Relaxed surfaces of Fe3Ni (P63/mmc)

Miller indices refer to the conventional cell with roughly a = 5.1 Å, c = 4.2 Å. A slab's termination, or an adsorbate's site, needn't be the most stable one. Unless it was free, the lattice is the bulk crystal's, which may come from another functional.

A (0001) slab (18 Fe and 6 Ni atoms, net moment 56.4 μB), relaxed in r2SCAN:
24
Lattice="5.02 0 0 -2.51 4.3475 0 0 0 24.9433" pbc="T T F"
Fe 0 1.458 7.079
Fe -1.247 3.618 7.079
Fe 1.247 3.618 7.079
Ni 2.51 1.449 7.173
Fe 1.271 0.734 9.24
Fe 3.749 0.734 9.24
Ni 0 2.898 9.217
Fe 2.51 2.879 9.24
Ni 2.51 1.449 11.408
Fe 0 1.476 11.389
Fe -1.232 3.609 11.389
Fe 1.232 3.609 11.389
Ni 0 2.898 13.535
Fe 1.278 0.738 13.554
Fe 3.742 0.738 13.554
Fe 2.51 2.871 13.554
Ni 2.51 1.449 15.726
Fe 0 1.468 15.703
Fe -1.239 3.613 15.703
Fe 1.239 3.613 15.703
Ni 0 2.898 17.77
Fe 1.263 0.729 17.864
Fe 3.757 0.729 17.864
Fe 2.51 2.889 17.864

A (30-31) slab (48 Fe and 16 Ni atoms, net moment 150.2 μB), relaxed in r2SCAN:
64
Lattice="5.02 0 0 2.51 13.6735 0 0 0 24.4447" pbc="T T F"
Fe 5.02 0.477 7.033
Ni 2.51 0.792 7.195
Fe 1.242 2.804 7.442
Fe 3.778 2.804 7.442
Fe 5.02 11.973 7.798
Fe 3.772 9.652 7.882
Fe 6.268 9.652 7.882
Ni 2.51 11.79 7.941
Fe 5.02 4.802 8.268
Ni 2.51 4.757 8.4
Fe 3.76 6.932 8.626
Fe 6.28 6.932 8.626
Fe 1.215 0.006 9.087
Fe 3.805 0.006 9.087
Ni 5.02 2.162 9.321
Fe 2.51 2.131 9.511
Ni 2.51 8.776 9.77
Fe 5.02 8.815 9.771
Fe 3.745 11.052 9.973
Fe 6.295 11.052 9.973
Fe 1.212 4.069 10.357
Fe 3.808 4.069 10.357
Ni 5.02 6.266 10.587
Fe 2.51 6.217 10.717
Fe 5.02 12.97 11.021
Ni 2.51 12.903 11.129
Fe 1.212 1.428 11.416
Fe 3.808 1.428 11.416
Fe 3.798 8.115 11.765
Fe 6.242 8.115 11.765
Ni 5.02 10.311 11.95
Fe 2.51 10.259 12.088
Fe 2.51 3.365 12.356
Ni 5.02 3.313 12.494
Fe 1.222 5.509 12.679
Fe 3.798 5.509 12.679
Fe 3.808 12.196 13.028
Fe 6.232 12.196 13.028
Ni 2.51 0.721 13.316
Fe 5.02 0.654 13.423
Fe 2.51 7.407 13.728
Ni 5.02 7.358 13.858
Fe 3.808 9.554 14.088
Fe 6.232 9.554 14.088
Fe 1.275 2.572 14.471
Fe 3.745 2.572 14.471
Ni 2.51 4.848 14.675
Fe 5.02 4.809 14.674
Fe 2.51 11.493 14.934
Ni 5.02 11.461 15.124
Fe 3.805 13.618 15.358
Fe 6.235 13.618 15.358
Fe 1.26 6.692 15.819
Fe 3.76 6.692 15.819
Ni 2.51 8.867 16.044
Fe 5.02 8.822 16.177
Ni 2.51 1.833 16.504
Fe 5.02 1.651 16.647
Fe 1.248 3.972 16.563
Fe 3.772 3.972 16.563
Fe 3.778 10.819 17.003
Fe 6.262 10.819 17.003
Ni 2.51 12.831 17.25
Fe 5.02 13.147 17.412

A (10-13) slab (48 Fe and 16 Ni atoms, net moment 149.7 μB), relaxed in r2SCAN:
64
Lattice="5.02 0 0 2.51 13.7396 0 0 0 24.8596" pbc="T T F"
Fe 5.954 10.781 7.412
Fe 3.489 10.9 7.361
Fe 4.911 2.805 7.673
Ni 2.38 2.517 7.772
Fe 4.789 8.683 7.909
Ni 2.321 8.762 7.966
Fe 1.181 0.54 8.24
Fe 3.734 0.61 8.258
Fe 3.486 6.581 8.476
Fe 6.018 6.651 8.508
Ni 2.415 12.27 8.929
Fe 4.983 12.335 9.02
Fe 2.099 4.489 9.112
Ni 4.67 4.608 9.18
Fe 3.927 10.212 9.612
Fe 6.393 10.159 9.677
Fe 0.782 2.364 9.862
Fe 3.36 2.487 9.912
Ni 5.068 7.995 10.282
Fe 2.631 8.086 10.27
Fe 4.701 0.275 10.578
Ni 2.267 0.392 10.56
Fe 1.411 5.978 10.902
Fe 3.88 5.951 10.956
Fe 3.455 11.976 11.249
Fe 5.928 11.919 11.279
Ni 2.5 3.857 11.622
Fe 5.082 3.934 11.6
Fe 4.862 9.781 11.92
Ni 2.43 9.889 11.901
Fe 1.4 1.799 12.281
Fe 3.958 1.849 12.26
Fe 3.572 7.714 12.599
Fe 6.13 7.764 12.578
Fe 5.178 13.522 12.94
Ni 2.59 13.414 12.958
Ni 5.03 5.707 13.237
Fe 2.448 5.629 13.26
Fe 6.585 11.327 13.611
Fe 4.112 11.384 13.581
Fe 3.65 3.612 13.904
Fe 1.099 3.585 13.957
Ni 5.263 9.172 14.3
Fe 2.829 9.288 14.282
Fe 4.899 1.478 14.59
Ni 2.463 1.569 14.578
Fe 4.17 7.076 14.948
Fe 1.728 7.2 14.998
Fe 3.647 13.144 15.183
Fe 6.113 13.091 15.248
Ni 2.86 4.955 15.68
Fe 5.431 5.074 15.747
Fe 5.057 10.968 15.84
Ni 2.605 11.033 15.931
Fe 1.512 2.912 16.352
Fe 4.044 2.982 16.384
Fe 3.796 8.954 16.602
Fe 6.349 9.023 16.619
Ni 0.189 0.802 16.894
Fe 2.741 0.88 16.951
Ni 5.15 7.047 17.088
Fe 2.619 6.758 17.186
Fe 4.086 12.522 17.447
Fe 6.551 12.403 17.498

A (10-12) slab (36 Fe and 12 Ni atoms, net moment 112.3 μB), relaxed in r2SCAN:
48
Lattice="5.02 0 0 0 9.7096 0 0 0 25.1291" pbc="T T F"
Ni 0 8.339 7.414
Fe 2.51 8.589 7.354
Fe 1.259 3.201 7.644
Fe 3.761 3.201 7.644
Fe 0 1.027 8.217
Fe 1.241 6.447 8.223
Fe 3.779 6.447 8.223
Ni 2.51 1.197 8.405
Ni 2.51 4.611 9.164
Fe 0 4.463 9.265
Fe 1.23 8.981 9.39
Fe 3.79 8.981 9.39
Fe 1.277 2.491 10.101
Fe 3.743 2.491 10.101
Ni 0 6.969 10.339
Fe 2.51 7.108 10.27
Ni 0 0.661 11.031
Fe 2.51 0.503 11.117
Fe 1.303 5.143 11.256
Fe 3.717 5.143 11.256
Fe 1.207 8.34 12.041
Fe 3.813 8.34 12.041
Fe 0 3.258 12.104
Ni 2.51 3.099 12.177
Fe 0 6.358 13.025
Ni 2.51 6.517 12.953
Fe 1.207 1.276 13.088
Fe 3.813 1.276 13.088
Fe 1.303 4.473 13.873
Fe 3.717 4.473 13.873
Fe 2.51 9.113 14.012
Ni 0 8.955 14.098
Ni 0 2.648 14.79
Fe 2.51 2.508 14.859
Fe 1.277 7.126 15.028
Fe 3.743 7.126 15.028
Fe 1.23 0.635 15.739
Fe 3.79 0.635 15.739
Fe 0 5.153 15.865
Ni 2.51 5.005 15.965
Ni 2.51 8.419 16.724
Fe 1.241 3.169 16.906
Fe 3.779 3.169 16.906
Fe 0 8.589 16.912
Fe 1.259 6.415 17.485
Fe 3.761 6.415 17.485
Ni 0 1.278 17.715
Fe 2.51 1.028 17.775
